Relaxed surfaces of Sc39N34 (P-3m1)

Miller indices refer to the conventional cell with roughly a = 3.2 Å, c = 101.4 Å. A slab's termination, or an adsorbate's site, needn't be the most stable one. Unless it was free, the lattice is the bulk crystal's, which may come from another functional.

A (0001) slab with N28Sc29 beyond the crystal's formula (N62Sc68), relaxed in r2SCAN:
130
Lattice="3.1898 0 0 -1.5949 2.7625 0 0 0 189.2841" pbc="T T F"
Sc 0 1.842 7.408
N 0 0 8.541
Sc 1.595 0.921 9.971
N 0 1.842 11.182
Sc 0 0 12.536
N 1.595 0.921 13.79
Sc 0 1.842 15.117
N 0 0 16.389
Sc 1.595 0.921 17.706
N 0 1.842 18.985
Sc 0 0 20.297
N 1.595 0.921 21.581
Sc 0 1.842 22.89
N 0 0 24.176
Sc 1.595 0.921 25.484
N 0 1.842 26.771
Sc 0 0 28.077
N 1.595 0.921 29.365
Sc 0 1.842 30.67
N 0 0 31.96
Sc 1.595 0.921 33.263
N 0 1.842 34.555
Sc 0 0 35.857
N 1.595 0.921 37.15
Sc 0 1.842 38.45
N 0 0 39.746
Sc 1.595 0.921 41.044
N 0 1.842 42.34
Sc 0 0 43.637
N 1.595 0.921 44.935
Sc 0 1.842 46.231
N 0 0 47.529
Sc 1.595 0.921 48.824
N 0 1.842 50.124
Sc 0 0 51.418
N 1.595 0.921 52.72
Sc 0 1.842 54.011
N 0 0 55.315
Sc 1.595 0.921 56.604
N 0 1.842 57.91
Sc 0 0 59.197
N 1.595 0.921 60.505
Sc 0 1.842 61.791
N 0 0 63.1
Sc 1.595 0.921 64.385
N 0 1.842 65.696
Sc 0 0 66.978
N 1.595 0.921 68.292
Sc 0 1.842 69.569
N 0 0 70.89
Sc 1.595 0.921 72.156
N 0 1.842 73.491
Sc 0 0 74.736
N 1.595 0.921 76.103
Sc 0 1.842 77.3
N 0 0 78.746
Sc 1.595 0.921 79.857
Sc 0 0 82.83
N 1.595 0.921 83.975
Sc 0 1.842 85.319
N 0 0 86.667
Sc 1.595 0.921 87.812
Sc 0 0 90.741
N 1.595 0.921 91.967
Sc 0 1.842 93.192
Sc 1.595 0.921 96.092
N 0 1.842 97.317
Sc 0 0 98.543
Sc 0 1.842 101.472
N 0 0 102.617
Sc 1.595 0.921 103.965
N 0 1.842 105.309
Sc 0 0 106.455
Sc 0 1.842 109.428
N 0 0 110.538
Sc 1.595 0.921 111.984
N 0 1.842 113.181
Sc 0 0 114.548
N 1.595 0.921 115.793
Sc 0 1.842 117.128
N 0 0 118.394
Sc 1.595 0.921 119.715
N 0 1.842 120.992
Sc 0 0 122.307
N 1.595 0.921 123.588
Sc 0 1.842 124.899
N 0 0 126.184
Sc 1.595 0.921 127.493
N 0 1.842 128.779
Sc 0 0 130.087
N 1.595 0.921 131.374
Sc 0 1.842 132.68
N 0 0 133.969
Sc 1.595 0.921 135.273
N 0 1.842 136.564
Sc 0 0 137.866
N 1.595 0.921 139.16
Sc 0 1.842 140.46
N 0 0 141.755
Sc 1.595 0.921 143.053
N 0 1.842 144.349
Sc 0 0 145.647
N 1.595 0.921 146.944
Sc 0 1.842 148.24
N 0 0 149.538
Sc 1.595 0.921 150.834
N 0 1.842 152.134
Sc 0 0 153.427
N 1.595 0.921 154.729
Sc 0 1.842 156.021
N 0 0 157.324
Sc 1.595 0.921 158.614
N 0 1.842 159.919
Sc 0 0 161.207
N 1.595 0.921 162.513
Sc 0 1.842 163.801
N 0 0 165.108
Sc 1.595 0.921 166.394
N 0 1.842 167.703
Sc 0 0 168.987
N 1.595 0.921 170.299
Sc 0 1.842 171.578
N 0 0 172.896
Sc 1.595 0.921 174.167
N 0 1.842 175.494
Sc 0 0 176.748
N 1.595 0.921 178.102
Sc 0 1.842 179.313
N 0 0 180.743
Sc 1.595 0.921 181.876

A (0001) slab with N26Sc27 beyond the crystal's formula (N60Sc66), relaxed in r2SCAN:
126
Lattice="3.1898 0 0 -1.5949 2.7625 0 0 0 184.1742" pbc="T T F"
Sc 1.595 0.921 7.459
N 0 1.842 8.592
Sc 0 0 10.022
N 1.595 0.921 11.234
Sc 0 1.842 12.587
N 0 0 13.841
Sc 1.595 0.921 15.168
N 0 1.842 16.44
Sc 0 0 17.756
N 1.595 0.921 19.035
Sc 0 1.842 20.346
N 0 0 21.63
Sc 1.595 0.921 22.939
N 0 1.842 24.225
Sc 0 0 25.532
N 1.595 0.921 26.82
Sc 0 1.842 28.125
N 0 0 29.414
Sc 1.595 0.921 30.718
N 0 1.842 32.009
Sc 0 0 33.311
N 1.595 0.921 34.604
Sc 0 1.842 35.904
N 0 0 37.198
Sc 1.595 0.921 38.497
N 0 1.842 39.793
Sc 0 0 41.09
N 1.595 0.921 42.388
Sc 0 1.842 43.684
N 0 0 44.982
Sc 1.595 0.921 46.277
N 0 1.842 47.577
Sc 0 0 48.871
N 1.595 0.921 50.172
Sc 0 1.842 51.464
N 0 0 52.767
Sc 1.595 0.921 54.057
N 0 1.842 55.362
Sc 0 0 56.651
N 1.595 0.921 57.957
Sc 0 1.842 59.244
N 0 0 60.552
Sc 1.595 0.921 61.837
N 0 1.842 63.148
Sc 0 0 64.429
N 1.595 0.921 65.744
Sc 0 1.842 67.02
N 0 0 68.341
Sc 1.595 0.921 69.608
N 0 1.842 70.942
Sc 0 0 72.187
N 1.595 0.921 73.553
Sc 0 1.842 74.751
N 0 0 76.196
Sc 1.595 0.921 77.306
Sc 0 0 80.277
N 1.595 0.921 81.422
Sc 0 1.842 82.766
N 0 0 84.113
Sc 1.595 0.921 85.259
Sc 0 0 88.187
N 1.595 0.921 89.412
Sc 0 1.842 90.637
Sc 1.595 0.921 93.537
N 0 1.842 94.762
Sc 0 0 95.988
Sc 0 1.842 98.915
N 0 0 100.061
Sc 1.595 0.921 101.408
N 0 1.842 102.753
Sc 0 0 103.897
Sc 0 1.842 106.868
N 0 0 107.978
Sc 1.595 0.921 109.423
N 0 1.842 110.621
Sc 0 0 111.988
N 1.595 0.921 113.232
Sc 0 1.842 114.567
N 0 0 115.833
Sc 1.595 0.921 117.154
N 0 1.842 118.431
Sc 0 0 119.745
N 1.595 0.921 121.027
Sc 0 1.842 122.337
N 0 0 123.622
Sc 1.595 0.921 124.93
N 0 1.842 126.217
Sc 0 0 127.523
N 1.595 0.921 128.812
Sc 0 1.842 130.117
N 0 0 131.407
Sc 1.595 0.921 132.71
N 0 1.842 134.002
Sc 0 0 135.304
N 1.595 0.921 136.597
Sc 0 1.842 137.897
N 0 0 139.192
Sc 1.595 0.921 140.49
N 0 1.842 141.787
Sc 0 0 143.084
N 1.595 0.921 144.381
Sc 0 1.842 145.677
N 0 0 146.976
Sc 1.595 0.921 148.27
N 0 1.842 149.57
Sc 0 0 150.863
N 1.595 0.921 152.165
Sc 0 1.842 153.456
N 0 0 154.76
Sc 1.595 0.921 156.05
N 0 1.842 157.354
Sc 0 0 158.643
N 1.595 0.921 159.949
Sc 0 1.842 161.236
N 0 0 162.544
Sc 1.595 0.921 163.828
N 0 1.842 165.139
Sc 0 0 166.419
N 1.595 0.921 167.735
Sc 0 1.842 169.006
N 0 0 170.333
Sc 1.595 0.921 171.587
N 0 1.842 172.94
Sc 0 0 174.152
N 1.595 0.921 175.582
Sc 0 1.842 176.715

A (0001) slab with N24Sc25 beyond the crystal's formula (N58Sc64), relaxed in r2SCAN:
122
Lattice="3.1898 0 0 -1.5949 2.7625 0 0 0 179.0482" pbc="T T F"
Sc 0 0 7.504
N 1.595 0.921 8.637
Sc 0 1.842 10.068
N 0 0 11.278
Sc 1.595 0.921 12.632
N 0 1.842 13.885
Sc 0 0 15.212
N 1.595 0.921 16.484
Sc 0 1.842 17.8
N 0 0 19.079
Sc 1.595 0.921 20.39
N 0 1.842 21.674
Sc 0 0 22.982
N 1.595 0.921 24.268
Sc 0 1.842 25.575
N 0 0 26.863
Sc 1.595 0.921 28.167
N 0 1.842 29.457
Sc 0 0 30.76
N 1.595 0.921 32.052
Sc 0 1.842 33.353
N 0 0 34.646
Sc 1.595 0.921 35.946
N 0 1.842 37.24
Sc 0 0 38.538
N 1.595 0.921 39.835
Sc 0 1.842 41.131
N 0 0 42.429
Sc 1.595 0.921 43.724
N 0 1.842 45.024
Sc 0 0 46.317
N 1.595 0.921 47.618
Sc 0 1.842 48.91
N 0 0 50.212
Sc 1.595 0.921 51.503
N 0 1.842 52.807
Sc 0 0 54.096
N 1.595 0.921 55.402
Sc 0 1.842 56.689
N 0 0 57.996
Sc 1.595 0.921 59.281
N 0 1.842 60.591
Sc 0 0 61.873
N 1.595 0.921 63.187
Sc 0 1.842 64.464
N 0 0 65.784
Sc 1.595 0.921 67.05
N 0 1.842 68.384
Sc 0 0 69.629
N 1.595 0.921 70.995
Sc 0 1.842 72.193
N 0 0 73.637
Sc 1.595 0.921 74.748
Sc 0 0 77.717
N 1.595 0.921 78.861
Sc 0 1.842 80.205
N 0 0 81.553
Sc 1.595 0.921 82.698
Sc 0 0 85.624
N 1.595 0.921 86.85
Sc 0 1.842 88.075
Sc 1.595 0.921 90.974
N 0 1.842 92.199
Sc 0 0 93.424
Sc 0 1.842 96.35
N 0 0 97.496
Sc 1.595 0.921 98.843
N 0 1.842 100.187
Sc 0 0 101.331
Sc 0 1.842 104.3
N 0 0 105.411
Sc 1.595 0.921 106.856
N 0 1.842 108.053
Sc 0 0 109.419
N 1.595 0.921 110.664
Sc 0 1.842 111.998
N 0 0 113.264
Sc 1.595 0.921 114.585
N 0 1.842 115.861
Sc 0 0 117.175
N 1.595 0.921 118.457
Sc 0 1.842 119.767
N 0 0 121.052
Sc 1.595 0.921 122.36
N 0 1.842 123.646
Sc 0 0 124.952
N 1.595 0.921 126.241
Sc 0 1.842 127.545
N 0 0 128.836
Sc 1.595 0.921 130.138
N 0 1.842 131.43
Sc 0 0 132.731
N 1.595 0.921 134.025
Sc 0 1.842 135.324
N 0 0 136.619
Sc 1.595 0.921 137.917
N 0 1.842 139.213
Sc 0 0 140.51
N 1.595 0.921 141.808
Sc 0 1.842 143.103
N 0 0 144.402
Sc 1.595 0.921 145.695
N 0 1.842 146.997
Sc 0 0 148.288
N 1.595 0.921 149.591
Sc 0 1.842 150.881
N 0 0 152.185
Sc 1.595 0.921 153.473
N 0 1.842 154.78
Sc 0 0 156.066
N 1.595 0.921 157.374
Sc 0 1.842 158.658
N 0 0 159.969
Sc 1.595 0.921 161.248
N 0 1.842 162.565
Sc 0 0 163.836
N 1.595 0.921 165.163
Sc 0 1.842 166.416
N 0 0 167.77
Sc 1.595 0.921 168.98
N 0 1.842 170.411
Sc 0 0 171.544

A (0001) slab with N10Sc16 beyond the crystal's formula (N44Sc55), relaxed in r2SCAN:
99
Lattice="3.1898 0 0 -1.5949 2.7625 0 0 0 156.663" pbc="T T F"
Sc 0 0 7.592
N 1.595 0.921 8.778
Sc 0 1.842 10.087
N 0 0 11.464
Sc 1.595 0.921 12.588
Sc 0 0 15.551
N 1.595 0.921 16.698
Sc 0 1.842 18.043
N 0 0 19.389
Sc 1.595 0.921 20.535
Sc 0 0 23.46
N 1.595 0.921 24.685
Sc 0 1.842 25.91
Sc 1.595 0.921 28.808
N 0 1.842 30.033
Sc 0 0 31.258
Sc 0 1.842 34.183
N 0 0 35.328
Sc 1.595 0.921 36.675
N 0 1.842 38.019
Sc 0 0 39.163
Sc 0 1.842 42.131
N 0 0 43.241
Sc 1.595 0.921 44.686
N 0 1.842 45.883
Sc 0 0 47.249
N 1.595 0.921 48.493
Sc 0 1.842 49.827
N 0 0 51.093
Sc 1.595 0.921 52.413
N 0 1.842 53.689
Sc 0 0 55.003
N 1.595 0.921 56.284
Sc 0 1.842 57.594
N 0 0 58.878
Sc 1.595 0.921 60.186
N 0 1.842 61.472
Sc 0 0 62.778
N 1.595 0.921 64.066
Sc 0 1.842 65.37
N 0 0 66.66
Sc 1.595 0.921 67.962
N 0 1.842 69.254
Sc 0 0 70.554
N 1.595 0.921 71.847
Sc 0 1.842 73.147
N 0 0 74.441
Sc 1.595 0.921 75.739
N 0 1.842 77.035
Sc 0 0 78.331
N 1.595 0.921 79.628
Sc 0 1.842 80.924
N 0 0 82.222
Sc 1.595 0.921 83.516
N 0 1.842 84.816
Sc 0 0 86.109
N 1.595 0.921 87.409
Sc 0 1.842 88.701
N 0 0 90.003
Sc 1.595 0.921 91.293
N 0 1.842 92.597
Sc 0 0 93.885
N 1.595 0.921 95.191
Sc 0 1.842 96.477
N 0 0 97.785
Sc 1.595 0.921 99.069
N 0 1.842 100.379
Sc 0 0 101.66
N 1.595 0.921 102.974
Sc 0 1.842 104.25
N 0 0 105.57
Sc 1.595 0.921 106.836
N 0 1.842 108.17
Sc 0 0 109.414
N 1.595 0.921 110.78
Sc 0 1.842 111.977
N 0 0 113.422
Sc 1.595 0.921 114.532
Sc 0 0 117.5
N 1.595 0.921 118.644
Sc 0 1.842 119.988
N 0 0 121.335
Sc 1.595 0.921 122.48
Sc 0 0 125.405
N 1.595 0.921 126.63
Sc 0 1.842 127.855
Sc 1.595 0.921 130.753
N 0 1.842 131.978
Sc 0 0 133.203
Sc 0 1.842 136.128
N 0 0 137.274
Sc 1.595 0.921 138.62
N 0 1.842 139.965
Sc 0 0 141.112
Sc 0 1.842 144.075
N 0 0 145.199
Sc 1.595 0.921 146.576
N 0 1.842 147.885
Sc 0 0 149.071

A (0001) slab with N12Sc18 beyond the crystal's formula (N46Sc57), relaxed in r2SCAN:
103
Lattice="3.1898 0 0 -1.5949 2.7625 0 0 0 161.8184" pbc="T T F"
Sc 1.595 0.921 7.575
N 0 1.842 8.725
Sc 0 0 10.103
N 1.595 0.921 11.386
Sc 0 1.842 12.611
N 0 0 14.04
Sc 1.595 0.921 15.147
Sc 0 0 18.116
N 1.595 0.921 19.261
Sc 0 1.842 20.605
N 0 0 21.952
Sc 1.595 0.921 23.098
Sc 0 0 26.024
N 1.595 0.921 27.249
Sc 0 1.842 28.474
Sc 1.595 0.921 31.373
N 0 1.842 32.598
Sc 0 0 33.823
Sc 0 1.842 36.749
N 0 0 37.894
Sc 1.595 0.921 39.241
N 0 1.842 40.585
Sc 0 0 41.73
Sc 0 1.842 44.699
N 0 0 45.809
Sc 1.595 0.921 47.254
N 0 1.842 48.451
Sc 0 0 49.817
N 1.595 0.921 51.062
Sc 0 1.842 52.396
N 0 0 53.663
Sc 1.595 0.921 54.984
N 0 1.842 56.259
Sc 0 0 57.575
N 1.595 0.921 58.855
Sc 0 1.842 60.166
N 0 0 61.45
Sc 1.595 0.921 62.758
N 0 1.842 64.045
Sc 0 0 65.35
N 1.595 0.921 66.64
Sc 0 1.842 67.943
N 0 0 69.234
Sc 1.595 0.921 70.536
N 0 1.842 71.829
Sc 0 0 73.13
N 1.595 0.921 74.423
Sc 0 1.842 75.723
N 0 0 77.017
Sc 1.595 0.921 78.316
N 0 1.842 79.612
Sc 0 0 80.909
N 1.595 0.921 82.206
Sc 0 1.842 83.502
N 0 0 84.801
Sc 1.595 0.921 86.095
N 0 1.842 87.395
Sc 0 0 88.689
N 1.595 0.921 89.99
Sc 0 1.842 91.282
N 0 0 92.584
Sc 1.595 0.921 93.875
N 0 1.842 95.179
Sc 0 0 96.468
N 1.595 0.921 97.773
Sc 0 1.842 99.06
N 0 0 100.369
Sc 1.595 0.921 101.652
N 0 1.842 102.964
Sc 0 0 104.244
N 1.595 0.921 105.559
Sc 0 1.842 106.835
N 0 0 108.156
Sc 1.595 0.921 109.422
N 0 1.842 110.756
Sc 0 0 112.001
N 1.595 0.921 113.367
Sc 0 1.842 114.565
N 0 0 116.009
Sc 1.595 0.921 117.119
Sc 0 0 120.089
N 1.595 0.921 121.233
Sc 0 1.842 122.577
N 0 0 123.924
Sc 1.595 0.921 125.069
Sc 0 0 127.996
N 1.595 0.921 129.221
Sc 0 1.842 130.446
Sc 1.595 0.921 133.345
N 0 1.842 134.57
Sc 0 0 135.795
Sc 0 1.842 138.721
N 0 0 139.867
Sc 1.595 0.921 141.213
N 0 1.842 142.557
Sc 0 0 143.703
Sc 0 1.842 146.672
N 0 0 147.778
Sc 1.595 0.921 149.207
N 0 1.842 150.433
Sc 0 0 151.715
N 1.595 0.921 153.094
Sc 0 1.842 154.243

A (0001) slab with N14Sc20 beyond the crystal's formula (N48Sc59), relaxed in r2SCAN:
107
Lattice="3.1898 0 0 -1.5949 2.7625 0 0 0 166.9907" pbc="T T F"
Sc 0 1.842 7.632
N 0 0 8.773
Sc 1.595 0.921 10.179
N 0 1.842 11.42
Sc 0 0 12.708
N 1.595 0.921 14.044
Sc 0 1.842 15.244
N 0 0 16.686
Sc 1.595 0.921 17.792
Sc 0 0 20.753
N 1.595 0.921 21.897
Sc 0 1.842 23.24
N 0 0 24.586
Sc 1.595 0.921 25.732
Sc 0 0 28.652
N 1.595 0.921 29.876
Sc 0 1.842 31.101
Sc 1.595 0.921 33.993
N 0 1.842 35.218
Sc 0 0 36.442
Sc 0 1.842 39.362
N 0 0 40.507
Sc 1.595 0.921 41.853
N 0 1.842 43.196
Sc 0 0 44.34
Sc 0 1.842 47.303
N 0 0 48.413
Sc 1.595 0.921 49.857
N 0 1.842 51.054
Sc 0 0 52.419
N 1.595 0.921 53.663
Sc 0 1.842 54.996
N 0 0 56.262
Sc 1.595 0.921 57.582
N 0 1.842 58.858
Sc 0 0 60.172
N 1.595 0.921 61.452
Sc 0 1.842 62.762
N 0 0 64.046
Sc 1.595 0.921 65.353
N 0 1.842 66.64
Sc 0 0 67.945
N 1.595 0.921 69.233
Sc 0 1.842 70.536
N 0 0 71.827
Sc 1.595 0.921 73.128
N 0 1.842 74.42
Sc 0 0 75.72
N 1.595 0.921 77.013
Sc 0 1.842 78.312
N 0 0 79.606
Sc 1.595 0.921 80.904
N 0 1.842 82.199
Sc 0 0 83.495
N 1.595 0.921 84.792
Sc 0 1.842 86.087
N 0 0 87.385
Sc 1.595 0.921 88.679
N 0 1.842 89.978
Sc 0 0 91.271
N 1.595 0.921 92.571
Sc 0 1.842 93.863
N 0 0 95.164
Sc 1.595 0.921 96.455
N 0 1.842 97.757
Sc 0 0 99.046
N 1.595 0.921 100.351
Sc 0 1.842 101.637
N 0 0 102.945
Sc 1.595 0.921 104.228
N 0 1.842 105.538
Sc 0 0 106.819
N 1.595 0.921 108.133
Sc 0 1.842 109.408
N 0 0 110.728
Sc 1.595 0.921 111.994
N 0 1.842 113.327
Sc 0 0 114.572
N 1.595 0.921 115.937
Sc 0 1.842 117.134
N 0 0 118.577
Sc 1.595 0.921 119.687
Sc 0 0 122.651
N 1.595 0.921 123.794
Sc 0 1.842 125.137
N 0 0 126.483
Sc 1.595 0.921 127.629
Sc 0 0 130.549
N 1.595 0.921 131.773
Sc 0 1.842 132.997
Sc 1.595 0.921 135.89
N 0 1.842 137.114
Sc 0 0 138.338
Sc 0 1.842 141.259
N 0 0 142.404
Sc 1.595 0.921 143.75
N 0 1.842 145.093
Sc 0 0 146.237
Sc 0 1.842 149.199
N 0 0 150.304
Sc 1.595 0.921 151.747
N 0 1.842 152.946
Sc 0 0 154.283
N 1.595 0.921 155.57
Sc 0 1.842 156.812
N 0 0 158.218
Sc 1.595 0.921 159.359

A (0001) slab with N32Sc35 beyond the crystal's formula (N66Sc74), relaxed in r2SCAN:
140
Lattice="3.1898 0 0 -1.5949 2.7625 0 0 0 205.1902" pbc="T T F"
Sc 0 1.842 7.452
N 0 0 8.634
Sc 1.595 0.921 9.946
N 0 1.842 11.321
Sc 0 0 12.443
Sc 0 1.842 15.42
N 0 0 16.53
Sc 1.595 0.921 17.975
N 0 1.842 19.173
Sc 0 0 20.539
N 1.595 0.921 21.784
Sc 0 1.842 23.118
N 0 0 24.384
Sc 1.595 0.921 25.705
N 0 1.842 26.981
Sc 0 0 28.295
N 1.595 0.921 29.576
Sc 0 1.842 30.887
N 0 0 32.171
Sc 1.595 0.921 33.479
N 0 1.842 34.766
Sc 0 0 36.071
N 1.595 0.921 37.36
Sc 0 1.842 38.664
N 0 0 39.954
Sc 1.595 0.921 41.257
N 0 1.842 42.548
Sc 0 0 43.849
N 1.595 0.921 45.142
Sc 0 1.842 46.442
N 0 0 47.736
Sc 1.595 0.921 49.035
N 0 1.842 50.33
Sc 0 0 51.627
N 1.595 0.921 52.924
Sc 0 1.842 54.22
N 0 0 55.518
Sc 1.595 0.921 56.812
N 0 1.842 58.112
Sc 0 0 59.405
N 1.595 0.921 60.706
Sc 0 1.842 61.997
N 0 0 63.299
Sc 1.595 0.921 64.59
N 0 1.842 65.893
Sc 0 0 67.182
N 1.595 0.921 68.488
Sc 0 1.842 69.774
N 0 0 71.082
Sc 1.595 0.921 72.366
N 0 1.842 73.677
Sc 0 0 74.957
N 1.595 0.921 76.272
Sc 0 1.842 77.548
N 0 0 78.868
Sc 1.595 0.921 80.135
N 0 1.842 81.468
Sc 0 0 82.713
N 1.595 0.921 84.079
Sc 0 1.842 85.276
N 0 0 86.72
Sc 1.595 0.921 87.83
Sc 0 0 90.796
N 1.595 0.921 91.94
Sc 0 1.842 93.284
N 0 0 94.63
Sc 1.595 0.921 95.775
Sc 0 0 98.698
N 1.595 0.921 99.923
Sc 0 1.842 101.147
Sc 1.595 0.921 104.043
N 0 1.842 105.268
Sc 0 0 106.492
Sc 0 1.842 109.415
N 0 0 110.56
Sc 1.595 0.921 111.907
N 0 1.842 113.25
Sc 0 0 114.394
Sc 0 1.842 117.36
N 0 0 118.47
Sc 1.595 0.921 119.914
N 0 1.842 121.111
Sc 0 0 122.477
N 1.595 0.921 123.722
Sc 0 1.842 125.056
N 0 0 126.322
Sc 1.595 0.921 127.642
N 0 1.842 128.918
Sc 0 0 130.233
N 1.595 0.921 131.514
Sc 0 1.842 132.824
N 0 0 134.108
Sc 1.595 0.921 135.416
N 0 1.842 136.702
Sc 0 0 138.008
N 1.595 0.921 139.297
Sc 0 1.842 140.601
N 0 0 141.891
Sc 1.595 0.921 143.193
N 0 1.842 144.485
Sc 0 0 145.786
N 1.595 0.921 147.079
Sc 0 1.842 148.378
N 0 0 149.672
Sc 1.595 0.921 150.971
N 0 1.842 152.266
Sc 0 0 153.563
N 1.595 0.921 154.86
Sc 0 1.842 156.156
N 0 0 157.454
Sc 1.595 0.921 158.748
N 0 1.842 160.048
Sc 0 0 161.341
N 1.595 0.921 162.642
Sc 0 1.842 163.934
N 0 0 165.236
Sc 1.595 0.921 166.526
N 0 1.842 167.83
Sc 0 0 169.119
N 1.595 0.921 170.425
Sc 0 1.842 171.711
N 0 0 173.019
Sc 1.595 0.921 174.303
N 0 1.842 175.614
Sc 0 0 176.895
N 1.595 0.921 178.209
Sc 0 1.842 179.485
N 0 0 180.806
Sc 1.595 0.921 182.073
N 0 1.842 183.407
Sc 0 0 184.651
N 1.595 0.921 186.017
Sc 0 1.842 187.215
N 0 0 188.66
Sc 1.595 0.921 189.77
Sc 0 0 192.748
N 1.595 0.921 193.869
Sc 0 1.842 195.244
N 0 0 196.556
Sc 1.595 0.921 197.739

A (0001) slab with N22Sc23 beyond the crystal's formula (N56Sc62), relaxed in r2SCAN:
118
Lattice="3.1898 0 0 -1.5949 2.7625 0 0 0 173.8928" pbc="T T F"
Sc 0 1.842 7.526
N 0 0 8.659
Sc 1.595 0.921 10.09
N 0 1.842 11.301
Sc 0 0 12.655
N 1.595 0.921 13.909
Sc 0 1.842 15.235
N 0 0 16.507
Sc 1.595 0.921 17.823
N 0 1.842 19.103
Sc 0 0 20.414
N 1.595 0.921 21.698
Sc 0 1.842 23.006
N 0 0 24.293
Sc 1.595 0.921 25.599
N 0 1.842 26.887
Sc 0 0 28.191
N 1.595 0.921 29.481
Sc 0 1.842 30.784
N 0 0 32.076
Sc 1.595 0.921 33.377
N 0 1.842 34.67
Sc 0 0 35.969
N 1.595 0.921 37.265
Sc 0 1.842 38.562
N 0 0 39.859
Sc 1.595 0.921 41.155
N 0 1.842 42.453
Sc 0 0 43.747
N 1.595 0.921 45.048
Sc 0 1.842 46.34
N 0 0 47.642
Sc 1.595 0.921 48.933
N 0 1.842 50.236
Sc 0 0 51.525
N 1.595 0.921 52.831
Sc 0 1.842 54.118
N 0 0 55.425
Sc 1.595 0.921 56.71
N 0 1.842 58.02
Sc 0 0 59.301
N 1.595 0.921 60.615
Sc 0 1.842 61.892
N 0 0 63.212
Sc 1.595 0.921 64.478
N 0 1.842 65.812
Sc 0 0 67.056
N 1.595 0.921 68.422
Sc 0 1.842 69.619
N 0 0 71.064
Sc 1.595 0.921 72.174
Sc 0 0 75.143
N 1.595 0.921 76.287
Sc 0 1.842 77.631
N 0 0 78.978
Sc 1.595 0.921 80.123
Sc 0 0 83.048
N 1.595 0.921 84.273
Sc 0 1.842 85.498
Sc 1.595 0.921 88.395
N 0 1.842 89.62
Sc 0 0 90.845
Sc 0 1.842 93.77
N 0 0 94.915
Sc 1.595 0.921 96.262
N 0 1.842 97.605
Sc 0 0 98.75
Sc 0 1.842 101.718
N 0 0 102.829
Sc 1.595 0.921 104.273
N 0 1.842 105.471
Sc 0 0 106.836
N 1.595 0.921 108.081
Sc 0 1.842 109.415
N 0 0 110.681
Sc 1.595 0.921 112.001
N 0 1.842 113.278
Sc 0 0 114.591
N 1.595 0.921 115.873
Sc 0 1.842 117.183
N 0 0 118.468
Sc 1.595 0.921 119.775
N 0 1.842 121.062
Sc 0 0 122.368
N 1.595 0.921 123.657
Sc 0 1.842 124.96
N 0 0 126.251
Sc 1.595 0.921 127.553
N 0 1.842 128.845
Sc 0 0 130.145
N 1.595 0.921 131.439
Sc 0 1.842 132.738
N 0 0 134.034
Sc 1.595 0.921 135.331
N 0 1.842 136.628
Sc 0 0 137.923
N 1.595 0.921 139.222
Sc 0 1.842 140.516
N 0 0 141.817
Sc 1.595 0.921 143.109
N 0 1.842 144.411
Sc 0 0 145.701
N 1.595 0.921 147.006
Sc 0 1.842 148.294
N 0 0 149.6
Sc 1.595 0.921 150.887
N 0 1.842 152.195
Sc 0 0 153.479
N 1.595 0.921 154.79
Sc 0 1.842 156.07
N 0 0 157.385
Sc 1.595 0.921 158.657
N 0 1.842 159.984
Sc 0 0 161.238
N 1.595 0.921 162.591
Sc 0 1.842 163.803
N 0 0 165.233
Sc 1.595 0.921 166.367

A (0001) slab with N20Sc21 beyond the crystal's formula (N54Sc60), relaxed in r2SCAN:
114
Lattice="3.1898 0 0 -1.5949 2.7625 0 0 0 168.7205" pbc="T T F"
Sc 1.595 0.921 7.525
N 0 1.842 8.659
Sc 0 0 10.089
N 1.595 0.921 11.301
Sc 0 1.842 12.654
N 0 0 13.908
Sc 1.595 0.921 15.234
N 0 1.842 16.507
Sc 0 0 17.822
N 1.595 0.921 19.102
Sc 0 1.842 20.413
N 0 0 21.697
Sc 1.595 0.921 23.005
N 0 1.842 24.292
Sc 0 0 25.598
N 1.595 0.921 26.887
Sc 0 1.842 28.191
N 0 0 29.482
Sc 1.595 0.921 30.784
N 0 1.842 32.076
Sc 0 0 33.376
N 1.595 0.921 34.671
Sc 0 1.842 35.969
N 0 0 37.266
Sc 1.595 0.921 38.562
N 0 1.842 39.861
Sc 0 0 41.155
N 1.595 0.921 42.455
Sc 0 1.842 43.748
N 0 0 45.05
Sc 1.595 0.921 46.341
N 0 1.842 47.644
Sc 0 0 48.934
N 1.595 0.921 50.239
Sc 0 1.842 51.527
N 0 0 52.834
Sc 1.595 0.921 54.119
N 0 1.842 55.429
Sc 0 0 56.711
N 1.595 0.921 58.025
Sc 0 1.842 59.302
N 0 0 60.622
Sc 1.595 0.921 61.889
N 0 1.842 63.222
Sc 0 0 64.467
N 1.595 0.921 65.833
Sc 0 1.842 67.03
N 0 0 68.475
Sc 1.595 0.921 69.585
Sc 0 0 72.555
N 1.595 0.921 73.699
Sc 0 1.842 75.043
N 0 0 76.39
Sc 1.595 0.921 77.535
Sc 0 0 80.461
N 1.595 0.921 81.686
Sc 0 1.842 82.911
Sc 1.595 0.921 85.809
N 0 1.842 87.034
Sc 0 0 88.259
Sc 0 1.842 91.185
N 0 0 92.331
Sc 1.595 0.921 93.678
N 0 1.842 95.022
Sc 0 0 96.166
Sc 0 1.842 99.135
N 0 0 100.245
Sc 1.595 0.921 101.69
N 0 1.842 102.888
Sc 0 0 104.253
N 1.595 0.921 105.499
Sc 0 1.842 106.832
N 0 0 108.099
Sc 1.595 0.921 109.419
N 0 1.842 110.696
Sc 0 0 112.009
N 1.595 0.921 113.291
Sc 0 1.842 114.601
N 0 0 115.886
Sc 1.595 0.921 117.194
N 0 1.842 118.481
Sc 0 0 119.787
N 1.595 0.921 121.076
Sc 0 1.842 122.379
N 0 0 123.671
Sc 1.595 0.921 124.972
N 0 1.842 126.265
Sc 0 0 127.565
N 1.595 0.921 128.86
Sc 0 1.842 130.158
N 0 0 131.455
Sc 1.595 0.921 132.751
N 0 1.842 134.049
Sc 0 0 135.344
N 1.595 0.921 136.644
Sc 0 1.842 137.937
N 0 0 139.239
Sc 1.595 0.921 140.53
N 0 1.842 141.834
Sc 0 0 143.122
N 1.595 0.921 144.428
Sc 0 1.842 145.715
N 0 0 147.023
Sc 1.595 0.921 148.307
N 0 1.842 149.618
Sc 0 0 150.898
N 1.595 0.921 152.214
Sc 0 1.842 153.486
N 0 0 154.813
Sc 1.595 0.921 156.067
N 0 1.842 157.42
Sc 0 0 158.632
N 1.595 0.921 160.062
Sc 0 1.842 161.196
